Relaxed structures from a DFT study of interstitial H near the interface of SiO2 on Si(110)

They can include metastable forms and reference structures, such as a clean host or a free molecule. Learned potentials proposed many of the starting structures, and made any amorphous part.

A periodic cell (H7O73Si152, charge +1), relaxed in r2SCAN:
232
Lattice="10.8886 0 0 0 11.5491 0 -0.1241 0.8352 31.0585" pbc="T T T"
Si 1.519 4.08 0.511
Si 1.507 0.31 0.582
Si 7.924 2.171 0.601
Si 2.93 5.986 0.636
Si 7.974 6.093 0.616
Si 1.532 7.842 0.594
Si 2.733 9.864 0.692
Si 6.579 0.252 0.808
Si 2.911 2.199 0.755
Si 6.68 4.146 0.837
Si 7.997 9.974 0.75
Si 6.682 8.034 0.851
H 10.219 8.946 2.216
Si 9.485 2.219 2.426
Si 0.051 4.098 2.43
Si 0.054 0.369 2.493
Si 9.496 5.979 2.453
Si 0.221 7.657 2.549
Si 9.335 10.22 2.639
Si 4.08 6.032 2.689
Si 3.996 9.882 2.683
Si 5.34 0.254 2.764
Si 4.05 2.212 2.783
Si 5.415 4.116 2.777
Si 5.383 7.992 2.771
Si 1.3 0.288 4.525
Si 8.189 2.201 4.459
Si 1.289 4.121 4.483
Si 8.192 6.037 4.477
Si 6.8 0.291 4.587
Si 2.649 2.209 4.623
Si 6.832 4.119 4.604
Si 2.676 6.024 4.563
Si 1.338 7.964 4.594
Si 6.818 7.955 4.599
Si 2.652 9.91 4.576
Si 8.143 9.9 4.63
Si 9.499 2.197 6.429
Si 10.854 4.123 6.436
Si 9.496 6.041 6.445
Si 5.418 0.28 6.497
Si 10.861 0.283 6.47
Si 4.056 2.207 6.506
Si 5.439 4.119 6.502
Si 4.067 6.037 6.473
Si 5.427 7.968 6.502
Si 10.847 7.96 6.497
Si 4.057 9.898 6.479
Si 9.52 9.903 6.521
Si 1.348 0.274 8.392
Si 6.775 0.274 8.416
Si 2.702 2.203 8.421
Si 8.137 2.197 8.365
Si 1.337 4.123 8.366
Si 6.779 4.12 8.425
Si 2.706 6.044 8.395
Si 8.131 6.049 8.375
Si 1.349 7.969 8.406
Si 6.771 7.971 8.432
Si 2.708 9.896 8.414
Si 8.132 9.895 8.421
Si 4.056 2.198 10.344
Si 9.505 2.194 10.286
Si -0.029 4.126 10.289
Si 5.417 4.122 10.344
Si 4.06 6.048 10.325
Si 9.502 6.052 10.292
Si -0.017 7.971 10.331
Si 9.511 9.893 10.327
Si -0.022 11.819 10.315
Si 5.415 11.821 10.337
Si 5.419 7.974 10.361
Si 4.058 9.895 10.351
Si 2.678 2.196 12.249
Si 8.141 2.193 12.209
Si 1.33 4.13 12.218
Si 2.697 6.051 12.24
Si 8.144 6.053 12.218
Si 8.156 9.894 12.25
Si 6.788 11.809 12.245
Si 6.788 4.124 12.254
Si 1.336 7.975 12.271
Si 6.785 7.982 12.287
Si 2.697 9.898 12.282
Si 1.33 11.814 12.25
Si 4.069 2.181 14.142
Si 9.519 2.19 14.111
Si -0.029 4.121 14.138
Si 4.083 6.066 14.144
Si 9.5 6.058 14.136
Si 5.41 4.111 14.168
Si -0.022 7.974 14.207
Si 5.415 7.993 14.22
Si 4.037 9.902 14.233
Si 9.499 9.889 14.184
Si -0.024 11.814 14.179
Si 5.417 11.819 14.159
Si 8.206 2.197 16.041
Si 1.457 4.103 15.968
Si 2.713 6.063 16.038
Si 8.07 6.05 15.999
Si 2.768 2.162 16.084
Si 6.781 4.093 16.075
Si 8.078 9.904 16.065
Si 1.321 11.846 16.122
Si 6.781 11.852 16.07
Si 1.301 7.965 16.172
Si 6.706 7.987 16.2
Si 2.668 9.897 16.186
Si 9.499 5.939 17.82
Si 9.629 2.326 17.943
Si 0.167 4.19 17.867
Si 4.115 2.179 18.03
Si 5.448 4.109 18.033
Si 4.025 5.985 17.978
Si 10.683 7.958 18.022
Si 9.417 9.955 17.969
Si 5.455 11.796 18.015
Si -0.053 11.817 18.06
Si 5.282 7.937 18.164
Si 3.99 9.972 18.172
O 8.578 2.762 19.142
O 8.581 5.518 19.133
H 3.205 2.183 19.215
O 0.994 4.335 19.3
O 3.076 5.96 19.32
O 6.434 11.709 19.336
O 6.362 4.136 19.414
O 8.526 10.072 19.357
O 0.857 11.604 19.416
O 6.091 7.666 19.593
O 3.126 10.278 19.555
Si 7.95 4.143 19.722
Si 1.895 5.33 20.217
Si 0.277 7.919 20.312
Si 7.432 10.84 20.261
Si 1.766 10.656 20.371
O 1.022 6.555 20.808
O 1.057 9.264 20.779
H 9.836 7.946 20.95
Si 6.101 8.184 21.12
O 6.652 9.705 21.11
O 8.302 4.131 21.274
O 8.104 11.876 21.302
O 2.508 4.5 21.446
O 1.969 11.461 21.747
O 4.616 8.221 21.783
O 6.971 7.203 22.094
O 3.126 2.097 22.384
O 4.969 3.989 22.352
Si 3.374 3.69 22.513
Si 8.745 4.607 22.732
Si 7.718 0.837 22.788
O 6.625 2.018 22.773
O 9.191 6.172 22.808
Si 2.105 0.979 22.95
O 9.992 3.734 23.246
Si 8.094 7.274 23.276
O 0.734 1.699 23.426
Si 6.1 3.416 23.375
Si 4.439 8.339 23.389
O 8.408 8.868 23.453
O 9.053 1.286 23.551
O 7.387 4.374 23.608
O 7.034 11.18 23.587
O 3.181 9.26 23.768
Si 10.233 2.297 23.956
O 2.949 4.073 24.041
O 4.139 6.86 24.001
O 5.804 8.947 24.032
Si 7.221 9.72 24.2
O 2.695 11.77 24.261
H 0.366 9.214 24.518
O 0.775 10.073 24.636
O 5.352 3.265 24.818
O 7.814 6.849 24.839
Si 2.376 10.259 24.757
Si 3.907 3.8 25.326
Si 3.626 6.688 25.529
O 10.141 2.53 25.569
O 2.021 6.944 25.626
O 7.576 9.917 25.769
O 10.302 7.155 25.869
Si 8.824 6.477 26.049
O 9.08 4.882 26.111
O 4.02 5.225 26.1
H 6.667 0.707 26.301
O 3.25 2.682 26.277
O 2.858 10.013 26.294
O 4.377 7.837 26.374
Si 9.465 3.436 26.722
Si 0.81 7.031 26.685
Si 6.758 10.884 26.794
O 5.297 10.272 27.01
Si 4.062 9.264 27.067
O 8.122 2.799 27.387
O 8.187 7.043 27.422
O 1.362 1.297 27.555
Si 2.633 2.281 27.695
O 0.857 5.762 27.662
O 1.009 8.302 27.654
O 10.46 3.578 27.999
O 7.472 10.864 28.252
O 9.86 12.018 28.344
O 2.163 3.625 28.478
O 9.683 9.413 28.519
O 3.722 1.493 28.605
Si 0.782 4.46 28.586
O 3.837 8.864 28.633
Si 7.45 3.359 28.748
O 7.396 4.959 28.713
Si 0.54 12.113 28.728
O 5.921 2.861 28.84
Si 7.452 6.558 28.761
O 5.95 7.164 28.836
Si 0.364 9.168 28.83
O 1.112 10.605 28.92
Si 8.931 10.8 28.883
Si 4.777 7.97 29.604
Si 4.782 2.083 29.662
O 8.294 2.901 30.074
O 0.551 4.861 30.143
O 8.321 6.99 30.08
O 0.672 1.327 30.16
O 0.5 8.478 30.293
O 3.828 6.914 30.398
O 5.478 0.914 30.536
O 8.86 10.891 30.501
H 3.543 10.71 30.602
O 3.994 3.065 30.684
O 5.497 8.974 30.651
H 5.6 5.043 30.765

A periodic cell (H7O73Si152, charge -1), relaxed in r2SCAN:
232
Lattice="10.8886 0 0 0 11.5491 0 -0.1241 0.8352 31.0585" pbc="T T T"
Si 1.554 4.12 0.527
Si 1.589 0.36 0.565
Si 7.965 2.182 0.633
Si 2.915 6.059 0.645
Si 8.002 6.105 0.638
Si 1.494 7.905 0.624
Si 2.969 2.24 0.738
Si 2.771 9.886 0.685
Si 8.126 9.958 0.746
Si 6.671 0.236 0.859
Si 6.715 4.16 0.853
Si 6.735 8.063 0.855
Si 9.823 9.932 2.304
Si 0.126 0.367 2.435
Si 9.538 2.211 2.431
Si 0.06 4.137 2.426
Si 9.553 6.063 2.448
Si 0.09 7.935 2.506
Si 4.087 6.063 2.69
Si 4.009 9.901 2.693
Si 5.363 0.262 2.771
Si 4.074 2.225 2.788
Si 5.423 4.143 2.776
Si 5.402 8.018 2.758
H 8.922 9.939 3.643
Si 8.198 2.189 4.441
Si 1.307 0.298 4.503
Si 1.298 4.142 4.472
Si 8.203 6.043 4.453
Si 1.311 7.977 4.539
Si 6.756 0.323 4.638
Si 2.649 2.222 4.615
Si 6.847 4.12 4.601
Si 2.669 6.055 4.561
Si 6.761 7.908 4.643
Si 2.642 9.91 4.582
Si 7.867 9.886 4.998
Si 10.853 0.275 6.446
Si 9.494 2.197 6.421
Si 10.843 4.129 6.423
Si 9.489 6.056 6.433
Si 5.38 0.301 6.517
Si 4.019 2.225 6.526
Si 5.425 4.119 6.494
Si 4.021 6.021 6.496
Si 5.381 7.941 6.519
Si 10.852 7.971 6.467
Si 4.048 9.897 6.479
Si 9.513 9.9 6.594
Si 1.322 0.266 8.386
Si 6.76 0.271 8.418
Si 2.656 2.206 8.433
Si 8.118 2.192 8.36
Si 1.29 4.117 8.382
Si 6.765 4.118 8.415
Si 2.659 6.023 8.408
Si 8.115 6.046 8.364
Si 1.321 7.963 8.396
Si 6.759 7.972 8.424
Si 2.681 9.888 8.401
Si 8.118 9.897 8.453
Si 4.03 2.189 10.34
Si 9.474 2.181 10.285
Si 5.396 4.114 10.331
Si 10.819 4.115 10.298
Si 4.035 6.039 10.322
Si 9.473 6.048 10.291
Si 10.845 7.965 10.33
Si 4.037 9.887 10.339
Si 5.398 11.815 10.332
Si 10.845 11.81 10.309
Si 5.4 7.96 10.351
Si 9.482 9.889 10.366
Si 2.655 2.185 12.246
Si 8.112 2.177 12.203
Si 1.306 4.12 12.216
Si 6.765 4.115 12.246
Si 2.675 6.039 12.238
Si 8.119 6.046 12.215
Si 1.308 11.803 12.241
Si 6.763 11.795 12.247
Si 1.313 7.964 12.264
Si 6.757 7.97 12.285
Si 2.675 9.886 12.271
Si 8.131 9.878 12.279
Si 4.046 2.17 14.141
Si 9.497 2.177 14.103
Si -0.05 4.109 14.138
Si 4.059 6.05 14.145
Si 9.477 6.046 14.132
Si 5.391 4.097 14.162
Si -0.04 7.961 14.201
Si 5.389 7.979 14.212
Si 4.012 9.888 14.224
Si 9.476 9.874 14.199
Si -0.044 11.799 14.175
Si 5.394 11.806 14.159
Si 8.189 2.184 16.035
Si 1.434 4.089 15.972
Si 2.695 6.046 16.042
Si 8.054 6.037 15.999
Si 2.749 2.149 16.083
Si 6.764 4.079 16.07
Si 8.058 9.89 16.076
Si 1.303 11.833 16.117
Si 6.763 11.839 16.068
Si 1.284 7.949 16.166
Si 6.684 7.972 16.192
Si 2.649 9.882 16.179
Si 9.482 5.925 17.819
Si 9.612 2.311 17.934
Si 0.152 4.176 17.872
Si 4.1 2.164 18.027
Si 5.435 4.094 18.025
Si 4.009 5.968 17.979
Si 10.67 7.945 18.018
Si 9.403 9.942 17.967
Si -0.067 11.805 18.049
Si 5.439 11.78 18.007
Si 5.268 7.921 18.154
Si 3.973 9.956 18.16
O 8.561 2.744 19.139
O 8.569 5.504 19.14
H 3.202 2.171 19.223
O 0.975 4.322 19.317
O 3.076 5.929 19.337
O 6.414 11.684 19.337
O 6.346 4.122 19.414
O 8.529 10.059 19.37
O 0.838 11.594 19.416
O 6.093 7.657 19.581
O 3.113 10.265 19.551
Si 7.935 4.126 19.714
Si 1.882 5.316 20.225
Si 0.266 7.911 20.304
Si 7.425 10.828 20.255
Si 1.754 10.646 20.361
O 1.015 6.551 20.81
O 1.045 9.255 20.778
H 9.83 7.938 20.952
Si 6.104 8.165 21.107
O 6.654 9.688 21.112
O 8.289 4.106 21.268
O 8.099 11.882 21.281
O 2.483 4.497 21.473
O 1.965 11.454 21.736
O 4.615 8.198 21.765
O 6.972 7.181 22.083
O 3.117 2.092 22.383
O 4.956 3.988 22.354
Si 3.363 3.684 22.528
Si 8.744 4.596 22.715
Si 7.711 0.839 22.767
O 6.624 2.026 22.763
O 9.201 6.158 22.778
Si 2.097 0.969 22.94
O 9.986 3.717 23.231
Si 8.108 7.262 23.255
O 0.72 1.684 23.41
Si 6.1 3.424 23.368
Si 4.439 8.326 23.37
O 8.417 8.86 23.398
O 7.011 11.168 23.528
O 9.04 1.276 23.55
O 7.386 4.384 23.595
O 3.196 9.264 23.75
Si 10.225 2.287 23.954
O 4.134 6.852 23.988
O 5.817 8.924 23.994
O 2.954 4.048 24.063
Si 7.227 9.71 24.141
O 2.686 11.761 24.25
O 0.782 10.06 24.61
H 0.357 9.201 24.655
O 5.372 3.275 24.816
O 7.855 6.852 24.824
Si 2.381 10.248 24.75
Si 3.929 3.799 25.345
Si 3.639 6.698 25.527
O 10.15 2.53 25.56
O 2.037 6.964 25.627
O 7.598 9.925 25.696
O 10.326 7.163 25.876
H 6.651 0.725 26.132
O 9.115 4.885 26.103
O 4.036 5.235 26.095
Si 8.848 6.481 26.056
O 3.32 2.678 26.312
O 4.406 7.85 26.347
O 2.864 9.997 26.28
Si 9.499 3.441 26.731
Si 0.832 7.038 26.701
Si 6.767 10.925 26.684
O 5.311 10.303 26.911
Si 4.095 9.278 27.048
O 8.164 2.806 27.397
O 8.195 7.046 27.416
O 1.427 1.311 27.553
O 0.901 5.753 27.648
Si 2.696 2.285 27.737
O 1.026 8.305 27.667
O 10.516 3.581 27.985
O 7.508 10.957 28.109
O 9.913 12.058 28.277
O 9.701 9.459 28.441
O 2.215 3.64 28.489
Si 0.828 4.465 28.601
O 3.902 8.902 28.611
O 3.772 1.494 28.652
O 7.412 4.963 28.68
Si 0.579 12.135 28.721
O 5.97 2.837 28.824
Si 7.488 3.365 28.765
Si 7.463 6.562 28.771
O 5.959 7.165 28.824
Si 0.367 9.196 28.828
Si 8.945 10.854 28.786
O 1.138 10.621 28.886
Si 4.815 8.003 29.616
Si 4.854 2.081 29.704
O 0.709 1.345 30.145
O 8.333 2.934 30.089
O 0.587 4.879 30.142
O 8.333 6.992 30.079
O 0.482 8.528 30.29
O 3.837 6.985 30.41
O 8.785 10.952 30.37
O 5.565 0.919 30.569
O 5.573 9.011 30.623
H 3.61 10.712 30.619
O 4.086 3.106 30.69
H 5.654 5.056 30.762

A periodic cell (H7O73Si152, net moment 1 μB), relaxed in r2SCAN:
232
Lattice="10.8886 0 0 0 11.5491 0 -0.1241 0.8352 31.0585" pbc="T T T"
Si 1.537 4.101 0.513
Si 1.518 0.305 0.589
Si 7.928 2.162 0.584
Si 7.962 6.079 0.632
Si 2.913 2.197 0.744
Si 2.886 6.041 0.68
Si 1.445 7.893 0.674
Si 2.736 9.857 0.686
Si 6.634 0.208 0.818
Si 6.674 4.13 0.834
Si 8.077 9.925 0.803
Si 6.695 8.036 0.857
Si 9.533 2.223 2.344
Si 0.047 4.134 2.41
Si 9.526 6.046 2.439
Si 0.027 0.311 2.459
Si -0.005 7.969 2.548
Si 9.543 9.925 2.62
Si 5.327 0.237 2.737
Si 4.092 6.02 2.703
Si 3.984 9.868 2.684
Si 4.046 2.2 2.774
Si 5.428 4.088 2.786
Si 5.388 7.982 2.775
Si 8.297 2.026 4.425
Si 1.279 0.294 4.499
H 9.299 0.773 4.48
Si 1.288 4.125 4.466
Si 8.201 6.01 4.452
Si 1.3 7.963 4.526
Si 6.759 0.225 4.568
Si 2.638 2.205 4.611
Si 6.871 4.075 4.603
Si 2.66 6.039 4.552
Si 6.834 7.939 4.597
Si 2.627 9.903 4.575
Si 8.165 9.885 4.551
Si 10.861 4.151 6.43
Si 9.5 6.064 6.428
Si 5.403 0.268 6.486
Si 10.858 0.294 6.47
Si 4.051 2.201 6.493
Si 9.517 2.229 6.489
Si 5.448 4.105 6.483
Si 4.066 6.031 6.454
Si 5.427 7.96 6.486
Si 10.854 7.984 6.466
Si 4.046 9.886 6.469
Si 9.501 9.916 6.483
Si 1.353 0.264 8.383
Si 6.771 0.273 8.402
Si 2.701 2.199 8.411
Si 8.123 2.209 8.384
Si 1.342 4.125 8.361
Si 6.77 4.131 8.421
Si 2.713 6.042 8.384
Si 8.132 6.054 8.359
Si 1.344 7.965 8.386
Si 6.768 7.975 8.419
Si 2.709 9.886 8.412
Si 8.133 9.897 8.399
Si 4.055 2.199 10.333
Si 9.506 2.194 10.291
Si -0.03 4.127 10.281
Si 5.411 4.128 10.339
Si 4.057 6.054 10.321
Si 9.499 6.053 10.281
Si -0.017 7.97 10.317
Si 4.06 9.893 10.346
Si 9.508 9.892 10.31
Si -0.02 11.816 10.304
Si 5.415 11.821 10.326
Si 5.422 7.974 10.354
Si 2.677 2.196 12.239
Si 8.141 2.192 12.212
Si 1.328 4.131 12.211
Si 6.787 4.124 12.247
Si 2.694 6.053 12.235
Si 8.146 6.052 12.211
Si 8.159 9.894 12.239
Si 1.327 11.813 12.242
Si 6.787 11.808 12.237
Si 1.332 7.976 12.262
Si 6.787 7.982 12.28
Si 2.697 9.898 12.275
Si 4.067 2.18 14.134
Si 9.519 2.19 14.112
Si -0.028 4.121 14.134
Si 4.081 6.066 14.14
Si 9.499 6.058 14.13
Si 5.409 4.111 14.16
Si -0.023 7.975 14.199
Si 5.416 7.992 14.214
Si 4.036 9.901 14.228
Si 9.497 9.889 14.177
Si -0.024 11.813 14.174
Si 5.417 11.819 14.152
Si 8.206 2.197 16.041
Si 1.456 4.103 15.967
Si 8.072 6.049 15.997
Si 2.713 6.063 16.036
Si 2.768 2.161 16.077
Si 6.78 4.092 16.069
Si 8.077 9.903 16.061
Si 1.321 11.845 16.116
Si 6.78 11.851 16.066
Si 1.299 7.965 16.166
Si 6.705 7.986 16.196
Si 2.669 9.895 16.182
Si 9.499 5.936 17.819
Si 9.629 2.326 17.942
Si 0.17 4.188 17.868
Si 4.115 2.178 18.023
Si 5.449 4.108 18.024
Si 4.025 5.984 17.976
Si 10.681 7.958 18.017
Si 9.416 9.957 17.965
Si 5.455 11.794 18.01
Si -0.052 11.817 18.052
Si 5.284 7.935 18.161
Si 3.99 9.97 18.167
O 8.583 2.76 19.148
O 8.584 5.515 19.136
H 3.208 2.184 19.211
O 0.996 4.331 19.305
O 3.083 5.951 19.325
O 6.43 11.708 19.337
O 6.362 4.133 19.407
O 8.53 10.081 19.358
O 0.857 11.603 19.411
O 6.094 7.664 19.591
O 3.128 10.278 19.553
Si 7.948 4.141 19.722
Si 1.898 5.328 20.22
Si 0.277 7.919 20.305
Si 7.43 10.842 20.261
Si 1.766 10.656 20.365
O 1.023 6.557 20.803
O 1.058 9.263 20.771
H 9.838 7.945 20.945
Si 6.106 8.179 21.119
O 6.654 9.701 21.107
O 8.285 4.129 21.277
O 8.095 11.882 21.304
O 2.506 4.508 21.459
O 1.967 11.461 21.74
O 4.622 8.212 21.783
O 6.98 7.198 22.089
O 3.117 2.098 22.374
O 4.964 3.987 22.364
Si 3.369 3.689 22.524
Si 8.739 4.602 22.732
Si 7.712 0.835 22.794
O 6.62 2.017 22.789
O 9.195 6.164 22.802
Si 2.1 0.979 22.944
O 9.986 3.723 23.235
Si 8.103 7.271 23.273
O 0.726 1.694 23.419
Si 6.096 3.417 23.39
Si 4.444 8.334 23.391
O 8.417 8.866 23.435
O 9.047 1.28 23.559
O 7.385 4.374 23.614
O 7.027 11.17 23.58
O 3.198 9.27 23.764
Si 10.229 2.294 23.96
O 4.132 6.857 24.001
O 5.819 8.929 24.025
O 2.942 4.054 24.054
Si 7.231 9.71 24.193
O 2.695 11.773 24.252
H 0.357 9.22 24.625
O 0.781 10.08 24.607
O 5.349 3.271 24.832
O 7.828 6.853 24.836
Si 2.381 10.262 24.753
Si 3.9 3.795 25.346
Si 3.616 6.694 25.532
O 10.146 2.54 25.567
O 2.011 6.958 25.618
O 7.601 9.906 25.755
O 10.296 7.173 25.903
O 9.094 4.892 26.114
O 4.004 5.229 26.102
Si 8.819 6.485 26.068
O 3.26 2.673 26.3
O 2.853 10.014 26.288
H 6.723 12.252 26.294
O 4.372 7.844 26.368
Si 9.47 3.442 26.728
Si 0.815 7.023 26.701
Si 6.783 10.875 26.782
O 5.304 10.287 26.941
Si 4.072 9.279 27.058
O 8.118 2.805 27.367
O 8.146 7.04 27.424
O 1.364 1.283 27.557
O 0.883 5.724 27.631
Si 2.64 2.256 27.72
O 1.033 8.274 27.688
O 10.463 3.572 28.005
O 7.479 10.825 28.241
O 9.861 11.996 28.337
O 2.168 3.601 28.498
O 9.698 9.393 28.503
O 3.725 1.455 28.622
Si 0.793 4.448 28.595
O 3.863 8.909 28.623
Si 7.428 3.351 28.73
O 7.353 4.951 28.686
Si 0.539 12.098 28.735
O 5.907 2.828 28.806
Si 7.413 6.549 28.771
O 5.91 7.152 28.851
Si 0.373 9.153 28.853
O 1.119 10.592 28.915
Si 8.938 10.772 28.885
Si 4.765 8.004 29.625
Si 4.802 2.042 29.673
O 8.278 2.897 30.045
O 0.567 4.881 30.137
O 8.293 6.969 30.081
O 0.675 1.315 30.158
O 0.494 8.479 30.315
O 3.769 7.006 30.425
O 5.54 0.885 30.527
O 8.865 10.863 30.492
O 5.523 9.001 30.642
H 3.566 10.679 30.614
O 4.019 3.028 30.69
H 5.572 5.041 30.778

A periodic cell (H7O73Si152, net moment 1 μB), relaxed in r2SCAN:
232
Lattice="10.8886 0 0 0 11.5491 0 -0.1241 0.8352 31.0585" pbc="T T T"
Si 1.507 4.088 0.536
Si 1.501 0.301 0.606
Si 7.925 2.153 0.62
Si 2.934 5.984 0.624
Si 7.978 6.092 0.636
Si 1.547 7.828 0.59
Si 2.734 9.858 0.696
Si 6.575 0.237 0.806
Si 2.892 2.201 0.77
Si 6.692 4.137 0.85
Si 7.991 9.975 0.763
Si 6.684 8.032 0.855
Si 9.495 2.207 2.432
Si 0.028 4.1 2.438
Si 0.025 0.353 2.495
Si 9.516 5.983 2.454
Si 0.287 7.592 2.536
H 10.224 8.93 2.464
Si 9.284 10.249 2.648
Si 4.075 6.03 2.689
Si 3.994 9.877 2.69
Si 5.34 0.247 2.769
Si 4.051 2.206 2.787
Si 5.412 4.115 2.781
Si 5.384 7.987 2.775
Si 1.293 0.274 4.512
Si 8.181 2.194 4.453
Si 1.289 4.121 4.475
Si 8.193 6.047 4.464
Si 6.773 0.299 4.61
Si 2.638 2.201 4.621
Si 6.838 4.122 4.604
Si 2.694 6.01 4.576
Si 1.357 7.924 4.578
Si 6.822 7.968 4.603
Si 2.64 9.893 4.578
Si 8.114 9.935 4.624
Si 9.496 2.194 6.422
Si 10.851 4.12 6.429
Si 9.496 6.042 6.435
Si 5.392 0.29 6.51
Si 10.854 0.277 6.461
Si 4.041 2.213 6.513
Si 5.446 4.111 6.507
Si 4.082 6.025 6.483
Si 5.424 7.967 6.5
Si 10.85 7.96 6.474
Si 4.049 9.896 6.477
Si 9.511 9.898 6.503
Si 1.342 0.272 8.384
Si 6.769 0.273 8.414
Si 2.689 2.207 8.422
Si 8.14 2.191 8.362
Si 1.326 4.126 8.364
Si 6.784 4.113 8.425
Si 2.704 6.04 8.392
Si 8.13 6.048 8.366
Si 1.341 7.965 8.393
Si 6.771 7.972 8.427
Si 2.7 9.892 8.409
Si 8.132 9.896 8.412
Si 4.052 2.196 10.339
Si 9.504 2.191 10.284
Si -0.036 4.127 10.287
Si 5.414 4.121 10.339
Si 4.055 6.046 10.321
Si 9.495 6.052 10.287
Si -0.02 7.969 10.323
Si 4.053 9.893 10.345
Si 9.507 9.892 10.321
Si -0.024 11.816 10.31
Si 5.412 11.819 10.334
Si 5.416 7.972 10.355
Si 2.676 2.195 12.246
Si 8.137 2.19 12.206
Si 1.325 4.13 12.214
Si 2.694 6.05 12.238
Si 8.139 6.052 12.215
Si 8.153 9.892 12.245
Si 1.327 11.812 12.246
Si 6.783 11.807 12.244
Si 6.783 4.122 12.251
Si 1.331 7.973 12.265
Si 6.779 7.981 12.284
Si 2.695 9.896 12.278
Si 4.064 2.179 14.14
Si 9.515 2.188 14.109
Si -0.032 4.12 14.135
Si 4.078 6.065 14.143
Si 9.495 6.057 14.133
Si 5.407 4.109 14.165
Si -0.025 7.972 14.202
Si 5.411 7.991 14.219
Si 4.032 9.9 14.232
Si 9.495 9.887 14.181
Si -0.027 11.812 14.176
Si 5.414 11.818 14.159
Si 8.203 2.196 16.04
Si 1.452 4.101 15.966
Si 8.067 6.049 15.998
Si 2.71 6.061 16.038
Si 2.764 2.16 16.083
Si 6.777 4.091 16.073
Si 8.075 9.902 16.064
Si 1.316 11.844 16.12
Si 6.777 11.85 16.07
Si 1.297 7.963 16.169
Si 6.701 7.986 16.201
Si 2.665 9.895 16.187
Si 9.494 5.937 17.819
Si 9.624 2.324 17.942
Si 0.162 4.188 17.863
Si 4.113 2.178 18.029
Si 5.447 4.108 18.031
Si 4.021 5.983 17.977
Si 10.679 7.956 18.02
Si 9.413 9.953 17.968
Si 5.453 11.794 18.015
Si -0.057 11.816 18.057
Si 5.278 7.935 18.166
Si 3.986 9.972 18.173
O 8.578 2.76 19.146
O 8.581 5.516 19.137
H 3.207 2.182 19.218
O 0.988 4.332 19.3
O 3.074 5.955 19.323
O 6.428 11.706 19.342
O 6.361 4.135 19.414
O 8.522 10.069 19.358
O 0.851 11.603 19.418
O 6.083 7.661 19.6
O 3.123 10.282 19.559
Si 7.948 4.141 19.723
Si 1.89 5.327 20.215
Si 0.273 7.917 20.31
Si 7.428 10.836 20.262
Si 1.761 10.656 20.371
O 1.019 6.553 20.807
O 1.054 9.261 20.775
H 9.834 7.944 20.953
Si 6.095 8.18 21.126
O 6.648 9.7 21.112
O 8.295 4.129 21.277
O 8.101 11.87 21.305
O 2.5 4.495 21.445
O 1.956 11.459 21.75
O 4.61 8.22 21.789
O 6.965 7.2 22.101
O 4.96 3.979 22.347
O 3.113 2.093 22.386
Si 3.365 3.686 22.514
Si 8.735 4.602 22.737
Si 7.712 0.829 22.791
O 6.621 2.012 22.771
O 9.182 6.166 22.812
Si 2.094 0.974 22.956
O 9.979 3.725 23.25
Si 8.086 7.27 23.286
O 0.724 1.695 23.434
Si 6.09 3.408 23.374
Si 4.431 8.335 23.396
O 8.4 8.865 23.458
O 9.046 1.278 23.556
O 7.374 4.37 23.608
O 7.023 11.173 23.586
O 3.176 9.259 23.773
Si 10.222 2.292 23.968
O 2.942 4.074 24.038
O 4.127 6.854 24
O 5.798 8.941 24.036
Si 7.213 9.716 24.209
O 2.689 11.765 24.262
H 0.344 9.221 24.64
O 0.772 10.079 24.639
O 5.339 3.252 24.813
O 7.809 6.844 24.846
Si 2.374 10.255 24.769
Si 3.896 3.792 25.327
Si 3.62 6.681 25.533
O 10.127 2.526 25.577
O 2.015 6.929 25.634
O 7.571 9.916 25.774
O 10.3 7.151 25.857
O 9.076 4.876 26.107
O 4.021 5.217 26.096
Si 8.824 6.472 26.057
O 3.23 2.676 26.267
O 2.862 10.006 26.3
H 6.652 12.247 26.306
O 4.375 7.832 26.366
Si 9.453 3.433 26.736
Si 0.801 7.03 26.692
Si 6.754 10.878 26.809
O 5.296 10.256 27.02
Si 4.06 9.25 27.082
O 8.11 2.797 27.395
O 8.202 7.042 27.431
O 1.351 1.304 27.56
O 1 8.315 27.637
Si 2.62 2.288 27.698
O 0.83 5.771 27.677
O 10.452 3.58 28.005
O 7.474 10.866 28.258
O 9.858 12.021 28.354
O 2.154 3.643 28.46
O 9.683 9.418 28.515
O 3.718 1.51 28.598
Si 0.77 4.465 28.602
O 3.832 8.835 28.637
O 7.407 4.96 28.704
Si 0.538 12.115 28.742
O 5.906 2.878 28.845
Si 7.442 3.36 28.763
Si 7.462 6.558 28.774
O 5.962 7.168 28.821
Si 0.364 9.171 28.833
O 1.114 10.607 28.908
Si 8.932 10.801 28.9
Si 4.781 7.945 29.613
Si 4.764 2.104 29.672
O 8.286 2.897 30.081
O 8.325 6.985 30.092
O 0.679 1.324 30.169
O 0.545 4.855 30.156
O 0.506 8.475 30.283
O 3.853 6.863 30.389
O 5.451 0.933 30.541
O 8.861 10.885 30.51
H 3.557 10.727 30.617
O 3.961 3.086 30.677
O 5.487 8.956 30.656
H 5.615 5.025 30.773
